Relaxed structures: amorphous SiO2/HfO2 with an oxide layer of 75% Sr and 25% Be

Each slab has the added oxide between SiO2 below and HfO2 above. Learned potentials melted, quenched and relaxed it. DFT then relaxed only its middle, for up to 12 steps.

A slab (Be2Hf24O104Si24Sr6), relaxed in r2SCAN:
160
Lattice="10.5 0 0 0 10.5 0 0 0 29" pbc="T T F"
O 7.549 8.555 5.407
O 10.416 8.448 5.544
O 9.002 6.321 5.589
O 5.518 10.246 5.752
O 6.22 2.295 5.939
Si 8.935 7.883 5.949
O 3.552 1.296 6.049
O 8.865 1.651 6.132
O 2.024 6.709 6.201
O 2.268 9.375 6.16
O 0.997 1.225 6.277
O 0.493 4.634 6.347
Si 5.123 1.172 6.429
O 8.237 4.099 6.399
Si 1.264 8.144 6.448
Si 6.49 9.203 6.486
Si 9.44 5.14 6.617
Si 2.34 0.419 6.683
Si 7.66 2.62 6.651
Si 10.136 1.412 7.102
Si 1.809 5.321 7.067
O 5.609 8.139 7.342
O 3.163 4.462 7.37
O 7.305 10.165 7.534
O 8.773 8.165 7.557
O 9.89 0.076 7.98
O 0.75 8.021 7.997
O 5.156 1.197 8.067
O 10.246 2.674 8.131
O 9.471 5.821 8.095
O 2.434 0.303 8.293
O 7.465 2.416 8.255
Si 8.641 9.618 8.259
O 1.423 5.681 8.62
O 5.323 3.706 8.767
Si 4.047 4.688 8.762
O 4.529 6.225 8.773
Si 0.167 6.698 8.793
Si 5.025 7.752 8.818
Si 6.013 2.256 8.964
O 3.753 8.69 9.234
Si 2.944 10.059 9.632
Si 10.314 2.83 9.781
O 6.244 7.744 9.834
O 8.366 9.374 9.82
O 1.385 2.811 10.197
O 3.407 4.436 10.244
O 10.349 6.82 10.336
O 9.697 4.251 10.357
O 6.086 1.871 10.522
O 1.625 9.634 10.454
O 3.854 0.486 10.612
O 9.561 1.67 10.626
Si 7.215 8.675 10.752
Si 2.281 3.722 11.204
Si 10.319 5.458 11.242
O 6.148 9.844 11.23
Si 5.292 0.698 11.376
O 1.363 5.063 11.626
O 7.678 7.929 12.033
Si 1.163 9.657 12.011
O 10.404 8.67 12.175
Si 9.732 1.467 12.268
Sr 3.211 6.826 12.302
O 0.681 0.657 12.478
O 2.76 3.126 12.575
O 9.681 5.969 12.628
O 8.519 0.65 12.942
O 5.255 1.083 12.923
O 2.447 9.231 12.915
O 9.772 2.878 13.045
Si 10.15 7.463 13.247
Sr 7.188 2.743 13.458
Sr 6.999 9.393 13.732
O 1.158 7.171 13.8
Sr 2.89 1.102 14.019
O 4.557 6.518 14.173
O 9.137 7.932 14.353
Be 1.871 8.54 14.393
Sr 0.782 4.28 14.485
O 1.155 9.626 15.234
Sr 9.765 0.603 15.402
O 3.098 8.258 15.436
Si 3.687 6.705 15.492
O 7.569 1.957 15.567
O 1.403 2.19 15.597
O 2.448 5.632 15.607
Be 8.344 7.523 15.579
O 7.729 8.92 16.015
O 8.114 6.11 16.069
Hf 2.081 9.287 17.017
O 3.198 0.532 17.117
O 4.149 6.582 17.064
O 5.873 0.347 17.427
Hf 7.03 2.126 17.425
O 5.923 3.89 17.372
O 0.705 4.098 17.4
O 0.667 0.275 17.474
Hf 1.929 2.146 17.522
O 3.236 3.732 17.483
O 1.172 7.408 17.526
Hf 2.257 5.514 17.681
Hf 7.309 5.453 17.716
O 6.509 7.386 17.864
Hf 7.224 9.323 17.858
O 8.413 0.692 18.023
O 8.387 3.533 18.058
O 3.583 8.925 18.558
O 8.958 5.886 18.84
O 8.951 8.857 18.809
Hf 4.49 0.321 18.916
Hf 4.625 3.771 19.018
Hf 10.03 4.057 18.999
Hf 4.813 7.283 18.968
Hf 10.329 7.389 19.045
Hf 10.036 0.189 19.071
O 3.386 1.999 19.229
O 0.478 2.142 19.31
O 3.538 5.622 19.264
O 5.98 2.111 19.42
O 6.062 5.486 19.496
O 0.898 5.611 19.498
O 0.859 9.15 19.544
O 5.943 9.2 19.534
O 4.861 0.358 21.143
O 10.112 0.357 21.135
O 4.856 3.862 21.145
O 10.108 3.865 21.136
O 4.857 7.359 21.145
O 10.109 7.357 21.135
O 2.139 0.354 21.334
O 7.386 0.356 21.336
O 2.136 3.853 21.337
O 7.383 3.857 21.34
O 2.136 7.353 21.339
O 7.385 7.356 21.341
Hf 1.026 2.103 21.619
Hf 6.273 2.106 21.629
Hf 1.022 5.604 21.622
Hf 6.271 5.607 21.63
Hf 1.026 9.102 21.62
Hf 6.274 9.107 21.628
Hf 3.608 0.352 22.727
Hf 8.862 0.355 22.721
Hf 3.607 3.852 22.729
Hf 8.861 3.857 22.723
Hf 3.608 7.352 22.729
Hf 8.862 7.355 22.724
O 4.904 2.106 23.1
O 10.156 2.108 23.089
O 4.902 5.607 23.104
O 10.154 5.609 23.096
O 4.904 9.105 23.1
O 10.156 9.105 23.091
O 2.462 2.101 23.151
O 7.716 2.106 23.15
O 2.461 5.601 23.152
O 7.714 5.606 23.154
O 2.462 9.104 23.151
O 7.715 9.108 23.151

A slab (Be2Hf24O104Si24Sr6), relaxed in r2SCAN:
160
Lattice="10.5 0 0 0 10.5 0 0 0 29" pbc="T T F"
O 5.884 4.93 5.428
O 6.747 2.186 5.515
O 7.482 9.965 5.581
O 4.007 6.961 5.713
O 6.456 7.503 5.726
O 4.28 2.982 5.877
O 2.08 8.963 5.921
O 2.395 1.121 5.997
Si 5.82 3.424 6.084
O 1.711 3.65 6.081
O 1.597 6.34 6.05
Si 5.43 6.338 6.156
Si 7.099 0.85 6.381
Si 2.645 7.499 6.402
O 8.898 7.745 6.439
Si 7.484 8.54 6.393
Si 2.865 2.581 6.518
O 9.919 5.189 6.5
Si 1.023 4.974 6.692
Si 1.762 10.338 6.751
O 0.201 0.15 7.081
O 5.765 0.5 7.281
Si 9.241 6.435 7.329
O 8.332 1.097 7.401
O 6.34 3.605 7.625
O 5.428 6.012 7.771
O 7.07 8.876 7.941
O 7.943 5.783 8.021
O 2.886 7.628 8.007
O 3.097 2.569 8.117
Si 9.657 0.679 8.211
O 2.472 10.2 8.195
O 1.308 4.886 8.294
Si 6.574 5.019 8.408
O 10.321 6.966 8.451
Si 6.027 9.979 8.531
Si 3.154 8.936 8.929
O 10.076 2.051 9.006
O 4.735 9.194 9.059
O 9.498 10 9.299
Si 0.494 5.764 9.377
Si 2.973 2.411 9.713
O 6.62 0.309 9.783
O 9.943 4.615 9.968
O 6.198 5.03 9.987
Si 0.025 3.057 10.195
O 1.643 3.195 10.162
O 4.332 3.087 10.268
O 2.873 0.961 10.407
O 2.523 8.858 10.398
O 7.691 2.777 10.567
O 1.321 6.271 10.648
Si 7.245 1.312 10.91
Si 4.976 4.411 10.914
Si 9.595 9.881 10.924
O 3.77 5.471 11.128
Si 2.209 10.223 11.252
O 0.589 10.372 11.379
O 8.56 0.498 11.538
O 9.166 8.481 11.526
O 10.281 2.763 11.782
Si 2.321 5.732 11.81
Sr 8.193 4.835 11.932
O 6.235 1.328 12.226
O 5.677 4.072 12.314
O 1.746 4.433 12.605
O 2.873 10.155 12.684
Be 8.296 8.229 12.755
Be 5.974 2.7 12.873
O 2.481 6.889 12.923
Si 0.532 3.425 13.127
O 8.066 6.822 13.31
O 7.297 9.114 13.617
Sr 5.036 10.061 13.567
O 9.819 4.239 13.795
O 4.915 7.425 13.814
Sr 8.363 0.827 14.024
O 1.191 2.344 14.118
Si 3.408 7.062 14.239
O 6.272 2.662 14.367
Sr 1.57 10.431 14.627
Hf 6.766 7.411 14.704
O 9.891 9.513 14.728
O 6.965 5.289 15.082
O 2.686 8.159 15.245
O 3.325 5.793 15.268
Sr 3.076 3.23 15.549
Si 6.588 3.798 15.484
O 3.688 0.614 15.665
Sr 9.511 5.157 15.941
O 5.725 8.999 15.877
O 7.85 3.128 16.299
O 8.057 7.514 16.415
O 8.085 0.25 16.498
O 5.319 3.795 16.51
Hf 9.392 9.247 16.526
Hf 2.381 6.829 16.832
O 1.487 4.939 16.852
Hf 4.531 9.979 16.976
O 0.24 0.077 17.327
O 0.462 7.514 17.26
O 5.476 6.51 17.538
Hf 7.324 1.668 17.641
O 5.611 0.842 17.92
O 3.36 8.462 17.919
O 10.047 3.867 18.154
O 3.372 3.337 18.306
Hf 7.215 7.326 18.3
Hf 5.019 4.481 18.355
O 3.211 5.852 18.616
Hf 1.58 4.17 18.686
O 8.764 8.702 18.651
O 6.802 3.478 18.853
O 8.699 1.718 19.133
O 8.594 6.011 19.05
Hf 10.441 0.627 19.159
Hf 10.286 7.511 19.19
Hf 4.422 7.385 19.26
O 5.979 8.653 19.25
Hf 8.701 3.975 19.476
O 0.991 2.236 19.651
O 0.805 5.774 19.732
O 0.71 9.244 19.733
O 5.892 5.878 19.765
O 4.728 0.505 21.328
O 9.976 0.508 21.326
O 4.723 3.995 21.33
O 9.973 3.995 21.336
O 4.726 7.495 21.323
O 9.975 7.494 21.325
O 2.001 0.498 21.517
O 7.251 0.501 21.524
O 1.997 3.994 21.53
O 7.248 3.998 21.533
O 1.997 7.492 21.514
O 7.248 7.5 21.521
Hf 0.881 2.245 21.816
Hf 6.133 2.249 21.818
Hf 0.881 5.742 21.815
Hf 6.133 5.748 21.812
Hf 0.885 9.246 21.803
Hf 6.136 9.25 21.811
Hf 3.467 0.495 22.907
Hf 8.72 0.499 22.911
Hf 3.468 3.993 22.913
Hf 8.717 3.997 22.919
Hf 3.466 7.492 22.902
Hf 8.717 7.498 22.908
O 2.317 2.241 23.342
O 4.757 2.247 23.287
O 7.569 2.248 23.346
O 10.009 2.245 23.29
O 2.318 5.748 23.339
O 4.757 5.747 23.279
O 10.007 5.75 23.287
O 7.567 5.753 23.341
O 2.318 9.243 23.328
O 4.756 9.246 23.275
O 7.57 9.249 23.339
O 10.009 9.25 23.27

A slab (Be2Hf24O104Si24Sr6), relaxed in r2SCAN:
160
Lattice="10.5 0 0 0 10.5 0 0 0 29" pbc="T T F"
O 0.84 8.941 5.298
O 9.098 7.178 5.541
O 5.346 7.885 5.617
O 3.725 9.862 5.561
O 8.989 4.465 5.803
O 6.382 10.398 5.752
O 1.665 0.791 5.865
O 8.192 1.866 5.958
O 2.261 3.598 6.029
O 4.191 5.452 5.994
O 6.791 5.821 6.018
Si 2.143 9.735 6.003
Si 9.937 8.491 6.077
Si 5.168 9.394 6.185
O 8.937 9.77 6.167
Si 8.383 5.905 6.287
Si 5.375 6.476 6.416
Si 7.77 0.373 6.466
Si 1.586 2.216 6.627
Si 9.028 3.075 6.655
O 0.037 2.566 6.833
Si 2.922 4.879 6.821
O 1.899 6.135 7.06
O 2.336 8.826 7.364
O 10.449 7.977 7.532
Si 1.474 7.513 7.84
O 5.347 9.317 7.814
O 8.534 5.994 7.912
O 2.355 1.893 8.014
O 5.153 6.781 8.013
O 7.542 0.557 8.062
O 8.458 3.424 8.153
O 3.437 4.273 8.252
Si 5.214 8.133 8.928
Si 8.52 4.809 9.023
Si 2.932 2.97 9.067
O 9.947 1.462 9.199
Si 8.501 0.769 9.358
O 1.522 7.161 9.397
O 6.767 7.865 9.519
O 7.012 4.843 9.703
O 8.76 9.724 9.811
O 1.545 3.293 9.885
O 4.153 8.246 10.118
O 4.067 2.55 10.159
O 9.55 5.018 10.234
Si 0.447 2.112 10.33
Si 7.566 8.848 10.479
O 7.668 1.533 10.569
O 1.384 0.881 10.813
O 6.347 9.851 10.898
Si 1.403 7.374 10.981
Si 6.427 5.199 11.165
O 5.284 6.305 11.332
O 1.531 8.902 11.366
O 10.181 2.791 11.5
O 0.053 6.767 11.629
Si 4.196 7.484 11.616
Si 6.811 0.677 11.65
Si 4.605 2.68 11.716
O 2.715 6.643 11.656
O 5.719 3.863 11.79
Si 9.364 5.606 11.789
O 8.259 8.377 11.866
O 7.742 5.715 11.989
Si 1.239 10.328 12.021
O 5.488 1.377 12.215
Sr 1.597 4.301 12.42
O 10.2 10.238 12.623
O 3.417 2.719 12.775
O 4.428 8.388 12.874
O 7.723 0.241 12.95
Si 8.806 9.42 13.017
O 2.231 0.171 13.226
O 9.829 4.921 13.16
Sr 9.213 2.502 13.521
Be 2.431 1.72 13.799
O 1.108 2.581 13.978
O 8.983 8.709 14.395
Sr 4.633 10.337 14.361
O 2.873 1.392 15.335
Sr 0.605 9.456 15.281
O 7.763 3.296 15.466
Sr 9.311 5.777 15.601
O 9.909 1.112 15.687
Hf 1.116 2.237 15.975
O 6.35 0.565 16.211
O 0.471 4.039 16.291
O 0.35 7.475 16.34
Hf 8.094 1.756 16.487
Sr 5.696 4.18 17.462
O 9.315 2.57 17.938
O 4.395 6.104 17.922
O 7.1 6.066 17.937
O 4.486 9.122 17.935
O 1.702 2.337 18
O 9.71 5.668 18.044
O 6.821 2.113 18.122
O 7.095 9.136 18.123
Hf 5.85 0.238 18.171
O 1.752 5.637 18.215
O 1.417 9.338 18.222
Hf 0.584 7.293 18.251
Hf 0.381 4.02 18.429
Hf 5.689 7.496 18.515
Be 0.666 10.441 19.083
O 9.664 0.145 19.211
O 4.182 0.71 19.288
O 4.127 3.829 19.291
O 9.508 7.65 19.515
Hf 3.078 9.23 19.539
Hf 2.937 2.294 19.622
Hf 8.183 2.456 19.645
Hf 3.225 5.707 19.56
Hf 8.309 5.773 19.552
Hf 8.348 9.269 19.695
O 7.032 0.479 20.043
O 9.508 4.032 19.96
O 7.003 4.068 20.006
O 1.828 7.52 20.015
O 4.311 7.559 19.994
O 1.721 0.453 20.114
O 1.699 3.96 20.125
O 7.008 7.457 20.136
O 2.915 2.252 21.744
O 8.163 2.263 21.735
O 8.167 5.749 21.735
O 2.917 5.758 21.742
O 2.913 9.254 21.743
O 8.161 9.251 21.735
O 0.389 2.256 21.93
O 5.637 2.256 21.93
O 0.392 5.757 21.934
O 5.64 5.755 21.928
O 0.387 9.256 21.929
O 5.636 9.256 21.931
Hf 1.506 0.506 22.226
Hf 6.753 0.506 22.218
Hf 1.509 4.006 22.226
Hf 6.76 4.006 22.221
Hf 1.508 7.507 22.227
Hf 6.755 7.506 22.217
Hf 4.175 2.254 23.326
Hf 9.421 2.255 23.319
Hf 4.177 5.754 23.324
Hf 9.421 5.753 23.321
Hf 4.171 9.254 23.326
Hf 9.42 9.254 23.318
O 0.07 0.505 23.747
O 2.88 0.504 23.697
O 8.13 0.507 23.683
O 0.074 4.004 23.749
O 2.885 4.007 23.696
O 5.327 4.005 23.748
O 8.133 4.008 23.696
O 2.883 7.507 23.699
O 5.325 7.504 23.747
O 8.131 7.503 23.687
O 5.323 0.505 23.75
O 0.072 7.507 23.751

A slab (Be2Hf24O104Si24Sr6), relaxed in r2SCAN:
160
Lattice="10.5 0 0 0 10.5 0 0 0 29" pbc="T T F"
O 9.739 0.756 5.294
O 1.187 9.284 5.424
O 9.006 8.667 5.622
O 8.738 3.546 5.721
O 8.251 6.157 5.706
Si 10.173 9.781 5.88
O 3.973 8.956 6.023
O 6.047 0.08 6.139
O 2.245 6.961 6.081
Si 9.345 2.083 6.205
O 5.645 2.652 6.231
O 3.972 4.904 6.23
O 6.487 8.022 6.292
Si 2.411 8.58 6.296
Si 8.047 7.609 6.419
Si 8.325 4.835 6.643
O 3.032 2.526 6.749
Si 5.438 9.182 6.699
Si 6.451 1.424 6.943
O 0.265 2.458 6.871
Si 4.377 3.445 6.862
Si 2.793 5.747 7.009
O 8.058 1.578 7.065
Si 1.647 2.975 7.503
O 1.712 4.614 7.481
O 6.914 4.845 7.49
O 10.213 9.863 7.502
O 9.506 5.06 7.755
O 2.159 9.079 7.832
O 8.411 7.379 8.028
O 3.34 6.514 8.322
O 5.422 9.258 8.342
O 4.755 3.789 8.423
O 0.404 7.352 8.425
Si 0.667 8.96 8.445
O 5.941 1.275 8.476
Si 9.608 6.411 8.654
O 1.731 2.239 8.933
Si 6.05 4.673 8.871
Si 5.515 10.495 9.354
O 5.293 5.889 9.704
Si 3.66 6.068 9.835
O 4.034 0.216 9.912
O 6.975 3.852 9.892
O 0.949 9.261 10.01
O 9.415 6.043 10.202
O 2.946 4.633 10.288
Si 2.105 3.147 10.369
O 6.535 10.35 10.592
Sr 9.49 1.925 10.675
O 2.969 7.311 10.723
O 0.795 3.581 11.134
Si 1.926 8.573 11.146
O 2.871 2.034 11.271
Si 3.571 0.597 11.404
Si 6.936 3.881 11.567
Si 8.787 5.512 11.624
O 7.048 2.141 11.791
O 7.204 5.672 11.755
O 8.672 3.888 11.89
O 2.686 9.815 11.879
O 9.667 0.251 12.049
Si 6.472 0.656 12.041
O 5.406 4.003 12.133
O 0.975 7.88 12.242
O 4.845 0.73 12.423
O 9.751 6.11 12.778
Sr 1.838 5.085 12.917
Be 8.775 9.946 12.853
O 7.237 10.293 13.143
Si 10.292 7.56 13.328
O 9.141 8.604 13.64
Si 4.841 4.239 13.652
O 3.389 3.55 13.785
O 4.491 5.852 13.835
O 0.686 7.148 14.614
O 5.918 3.647 14.687
O 4.472 8.29 14.862
Sr 4.331 1.616 15.03
Si 4.492 6.732 15.22
Sr 6.877 8.882 15.201
Sr 8.086 3.463 15.553
Sr 2.225 8.783 15.694
Be 0.164 6.489 15.894
O 6.229 0.528 15.983
O 2.494 0.569 16.019
O 9.576 5.462 15.996
O 3.137 6.376 16.091
O 5.823 6.427 16.107
O 0.714 6.972 17.321
O 8.028 1.812 17.687
O 4.352 1.889 17.675
O 0.72 1.76 17.842
O 7.78 4.438 17.754
O 7.891 6.977 17.831
O 0.765 9.719 17.769
O 7.923 9.731 17.787
O 4.317 9.787 17.787
Hf 6.1 0.614 17.897
Hf 2.58 0.703 17.939
O 0.874 4.488 17.85
O 4.344 4.744 17.882
Hf 2.491 5.682 17.922
Hf 6.203 5.753 17.979
Hf 9.539 5.752 18.044
Hf 9.6 0.597 18.264
O 2.703 7.373 19.003
O 5.826 7.327 19.162
Hf 4.365 3.229 19.297
Hf 0.857 8.434 19.262
Hf 7.84 8.416 19.28
Hf 0.841 3.147 19.365
Hf 7.84 3.128 19.359
Hf 4.324 8.651 19.386
O 2.621 2.132 19.506
O 6.111 2.071 19.452
O 9.704 7.293 19.469
O 9.563 1.987 19.733
O 9.543 4.54 19.742
O 2.578 4.639 19.782
O 6.148 4.591 19.782
O 2.54 9.832 19.774
O 6.127 9.805 19.75
O 9.589 9.779 19.806
O 0.822 3.426 21.446
O 4.347 3.426 21.448
O 0.837 8.676 21.444
O 4.357 8.678 21.442
O 7.847 8.675 21.447
O 7.835 3.424 21.452
O 0.838 0.704 21.637
O 4.342 0.705 21.635
O 7.841 0.705 21.644
O 0.839 5.952 21.644
O 4.345 5.953 21.645
O 7.841 5.955 21.65
Hf 2.589 4.846 21.929
Hf 6.092 4.84 21.938
Hf 9.586 4.839 21.935
Hf 2.591 10.095 21.922
Hf 6.093 10.091 21.925
Hf 9.588 10.09 21.928
Hf 0.834 2.177 23.029
Hf 4.339 2.176 23.03
Hf 7.837 2.177 23.037
Hf 0.843 7.429 23.03
Hf 4.348 7.431 23.029
Hf 7.845 7.431 23.036
O 2.588 1.036 23.447
O 2.581 3.476 23.396
O 6.086 3.473 23.414
O 9.58 3.474 23.413
O 2.598 8.729 23.393
O 6.098 8.727 23.405
O 9.593 8.726 23.407
O 6.084 1.031 23.453
O 9.589 1.031 23.455
O 2.594 6.289 23.453
O 6.092 6.285 23.461
O 9.596 6.284 23.459

A slab (Be2Hf24O104Si24Sr6), relaxed in r2SCAN:
160
Lattice="10.5 0 0 0 10.5 0 0 0 29" pbc="T T F"
O 8.508 2.124 5.506
O 8 7.351 5.517
O 0.157 7.94 5.473
O 2.84 7.321 5.556
O 0.565 1.267 5.66
O 5.884 2.443 5.745
O 5.411 6.386 5.721
O 2.162 9.77 5.67
O 3.276 1.653 5.877
O 7.429 4.682 5.874
O 9.048 9.944 5.872
Si 9.534 1 6.139
Si 1.643 8.293 6.053
Si 9.2 8.319 6.123
Si 7.337 3.072 6.179
Si 6.974 6.236 6.192
Si 1.981 0.748 6.286
Si 3.934 6.487 6.415
O 3.195 5.057 6.64
Si 4.66 1.943 6.695
O 4.979 0.571 7.511
O 9.583 1.3 7.742
O 9.196 7.953 7.726
O 1.437 8.235 7.65
O 7.467 2.858 7.787
O 4.41 3.12 7.785
O 7.012 6.582 7.794
O 1.915 0.639 7.931
Si 3.121 4.091 7.928
O 4.149 7.168 7.857
O 1.792 3.168 8.06
O 7.395 0.229 8.357
Si 8.22 1.629 8.546
Si 5.835 0.018 8.764
Si 8.152 7.243 8.754
Si 1.863 1.843 9.023
Si 1.532 8 9.227
O 5.423 9.001 9.173
O 3.196 4.938 9.279
Si 4.469 7.689 9.333
O 0.937 6.493 9.444
O 8.873 6.015 9.561
O 3.02 8.152 9.848
O 7.841 8.3 9.941
O 5.525 1.058 10.04
O 0.619 1.55 9.98
O 3.116 1.953 9.988
O 8.527 2.153 10.014
O 10.409 3.98 9.978
Si 10.306 5.578 10.141
O 0.771 9.071 10.185
O 4.938 6.466 10.351
Si 10.001 2.533 10.55
Si 4.04 5.093 10.636
Si 4.478 2.048 10.865
O 4.855 3.703 10.886
Si 8.136 8.783 11.487
O 8.283 10.418 11.527
O 0.103 5.686 11.742
O 2.933 5.354 11.836
Si 0.689 8.841 11.796
O 9.656 8.282 11.96
O 9.901 2.195 12.131
O 1.666 7.637 12.31
O 4.142 1.643 12.377
Si 1.563 6.016 12.471
Si 8.607 1.116 12.592
O 7.188 8.129 12.552
O 0.878 10.07 12.811
O 7.477 2.158 12.917
Sr 2.123 1.435 13.917
O 1.252 5.52 13.949
O 9.231 0.549 13.972
Sr 9.429 6.927 14.032
Be 10.303 9.974 13.997
Sr 5.59 2.26 14.228
Sr 5.941 7.306 14.349
Sr 9.259 3.304 14.484
O 7.824 5.374 14.624
O 5.308 4.691 14.847
O 10.32 8.921 15.055
Sr 2.968 4.996 15.505
O 0.687 2.456 15.616
Si 6.717 4.763 15.644
O 3.669 2.109 15.708
O 3.981 7.261 15.681
O 7.829 8.2 15.7
O 7.267 3.206 15.865
Be 9.105 9.012 15.947
O 6.573 5.856 16.908
O 5.861 1.088 17.422
O 9.117 1.273 17.446
O 2.034 6.338 17.437
Hf 0.341 2.544 17.532
O 9.267 3.813 17.491
O 9.383 6.513 17.477
Hf 3.802 7.719 17.507
O 2.15 8.957 17.511
O 9.348 9.043 17.509
Hf 4.094 2.382 17.597
O 2.294 3.543 17.586
O 5.698 8.64 17.595
O 5.632 3.632 17.663
Hf 7.569 7.63 17.658
Hf 7.455 2.399 17.826
Hf 0.507 7.603 17.971
O 0.713 0.923 18.77
O 4.152 6.148 18.767
O 3.805 0.867 18.868
Hf 9.265 5.111 19.047
Hf 5.761 10.195 18.958
Hf 9.227 10.412 19.009
Hf 2.261 4.96 19.051
Hf 5.804 5.044 19.054
Hf 2.242 10.162 19.124
O 7.466 0.931 19.336
O 7.477 6.236 19.252
O 0.514 6.24 19.434
O 7.552 8.949 19.38
O 0.495 3.708 19.452
O 7.534 3.676 19.47
O 0.457 8.949 19.542
O 3.972 8.924 19.513
O 3.963 3.714 19.554
O 2.247 4.838 21.16
O 5.745 4.845 21.158
O 9.246 4.839 21.156
O 2.248 10.087 21.16
O 5.746 10.094 21.156
O 9.243 10.09 21.157
O 9.246 7.562 21.347
O 2.245 2.309 21.352
O 5.745 2.317 21.35
O 9.246 2.312 21.352
O 2.245 7.559 21.354
O 5.745 7.567 21.357
Hf 0.497 3.426 21.642
Hf 3.995 3.43 21.642
Hf 7.496 3.43 21.639
Hf 0.496 8.676 21.639
Hf 3.994 8.679 21.644
Hf 7.496 8.681 21.64
Hf 2.245 0.84 22.744
Hf 5.745 0.844 22.74
Hf 9.244 0.841 22.742
Hf 2.245 6.09 22.745
Hf 5.745 6.093 22.745
Hf 9.245 6.092 22.739
O 0.495 4.796 23.113
O 3.996 4.798 23.116
O 7.496 4.798 23.113
O 0.494 10.046 23.11
O 3.997 10.048 23.117
O 7.495 10.048 23.115
O 0.495 1.987 23.171
O 3.994 1.989 23.168
O 7.494 1.991 23.165
O 0.492 7.238 23.168
O 3.993 7.239 23.172
O 7.498 7.241 23.167

A slab (Be2Hf24O104Si24Sr6), relaxed in r2SCAN:
160
Lattice="10.5 0 0 0 10.5 0 0 0 29" pbc="T T F"
O 2.934 7.616 5.196
O 2.021 5.082 5.349
O 2.283 10.496 5.564
O 10.009 3.853 5.715
O 4.697 5.555 5.754
Si 3.159 6.142 5.88
O 1.854 2.555 5.969
O 7.084 4.106 5.97
Si 1.091 3.98 6.147
Si 2.674 8.983 6.077
O 6.705 0.15 6.328
Si 2.622 1.268 6.548
O 4.266 1.364 6.535
O 9.384 10.019 6.524
Si 8.585 3.684 6.561
Si 6.032 5.204 6.644
O 4.204 9.258 6.655
Si 5.177 0.056 6.934
O 8.49 2.088 6.905
O 6.965 6.523 6.897
O 1.292 8.655 6.909
Si 8.154 0.487 7.055
O 9.471 7.399 7.128
Si 10.236 8.835 7.32
O 2.877 6.383 7.467
O 1.141 4.42 7.714
O 8.774 4.814 7.741
Si 8.352 6.4 7.76
O 2.164 1.002 8.107
O 5.543 4.683 8.117
Si 2.068 5.465 8.53
O 5.476 10.496 8.497
O 8.065 0.122 8.633
O 10.206 9.215 8.901
O 8.155 6.738 9.323
O 3.248 4.791 9.405
O 0.977 6.196 9.457
Si 4.856 4.859 9.562
Si 2.334 1.435 9.699
Si 9.127 10.127 9.757
O 3.946 1.571 9.887
Si 5.013 0.357 9.979
O 1.597 2.757 10.199
O 5.245 6.252 10.316
O 5.437 3.706 10.543
O 9.754 0.769 10.627
O 4.249 9.552 10.596
Si 8.399 7.474 10.734
O 8.27 9.067 10.682
O 1.953 0.253 10.796
O 1.885 8.193 10.76
O 6.274 0.834 10.852
Sr 9.431 3.104 10.897
Si 0.985 6.869 10.931
O 9.901 7.173 11.325
Si 2.774 9.433 11.256
Be 2.023 3.237 11.655
O 7.31 6.891 11.8
Si 5.718 6.463 11.862
O 1.572 5.896 12.024
Si 4.945 3.65 12.118
O 3.375 3.607 12.244
Si 6.609 1.117 12.421
O 0.827 2.973 12.586
O 4.761 7.524 12.569
O 8.1 1.594 12.713
O 5.6 5.063 12.718
O 5.682 2.426 12.89
O 9.287 4.529 12.912
O 2.878 9.303 12.883
Sr 10.293 0.627 13.211
O 6.138 10.309 13.222
Be 1.906 5.864 13.499
Si 0.031 3.879 13.716
Si 3.737 8.152 13.695
Sr 9.045 6.774 13.978
O 2.785 6.932 14.21
O 0.968 5.051 14.43
O 7.194 8.169 14.509
Si 6.262 9.46 14.625
O 10.04 2.742 14.749
O 4.724 8.766 14.824
Sr 7.612 2.908 14.944
O 10.245 10.201 15.398
O 8.056 5.25 15.629
O 6.57 0.01 15.789
Sr 5.92 6.515 15.932
O 10.264 7.245 16.139
O 2.409 8.593 16.28
Hf 2.01 6.687 16.441
Sr 0.687 1.778 16.584
O 3.69 5.654 16.65
Hf 10.07 9.192 17.046
Hf 9.359 5.574 17.122
O 7.328 2.184 17.196
O 3.8 0.788 17.337
O 8.06 8.815 17.438
Hf 7.218 0.14 17.763
O 2.074 3.322 17.846
O 9.801 3.647 17.822
O 0.765 5.73 17.864
Hf 3.242 9.417 17.966
O 1.353 10.306 17.97
O 9.385 0.463 18.061
O 5.427 7.084 18.196
O 8.272 6.41 18.401
O 2.553 7.285 18.374
Hf 3.662 2.304 18.517
Hf 4.047 5.765 18.738
O 5.662 9.719 18.71
Hf 8.265 2.764 18.843
O 4.884 3.923 18.758
Hf 7.044 7.794 19.176
O 10.487 8.62 19.202
Hf 0.843 3.754 19.45
Hf 0.809 6.872 19.648
O 7.284 1.241 19.675
Hf 0.384 0.188 19.754
O 2.003 1.841 19.818
O 2.335 5.216 19.849
O 3.093 9.116 19.894
O 9.919 2.09 20.031
O 7.54 4.204 19.975
O 4.638 1.727 20.187
O 10.132 5.304 20.17
O 7.725 9.292 20.195
Hf 5.822 0.021 20.81
O 4.735 5.792 20.759
Hf 5.779 3.74 20.954
O 7.274 6.964 21.098
O 5.251 8.585 21.427
O 1.724 10.393 21.425
O 9.735 10.368 21.549
O 1.359 3.749 21.551
O 1.578 7.009 21.565
Hf 2.935 1.757 21.687
Hf 8.541 1.614 21.84
O 3.983 3.575 21.84
Hf 8.574 5.437 21.805
O 9.62 7.227 21.803
Hf 2.878 5.37 21.865
Hf 3.166 8.794 21.874
O 6.692 2.369 21.953
O 9.23 3.533 22.044
O 4.162 0.218 22.112
O 7.234 0.03 22.208
Hf 8.237 8.737 22.21
O 6.665 4.95 22.585
Hf 5.792 6.814 22.664
O 3.796 6.96 22.925
Hf 0.542 10.467 23.138
Hf 0.366 3.582 23.245
Hf 0.481 7.12 23.264
O 1.754 1.799 23.35
O 9.75 1.617 23.532
O 1.835 8.845 23.504
O 1.747 5.224 23.573
O 9.771 5.408 23.585
O 7.067 7.94 23.615
O 9.808 8.877 23.689
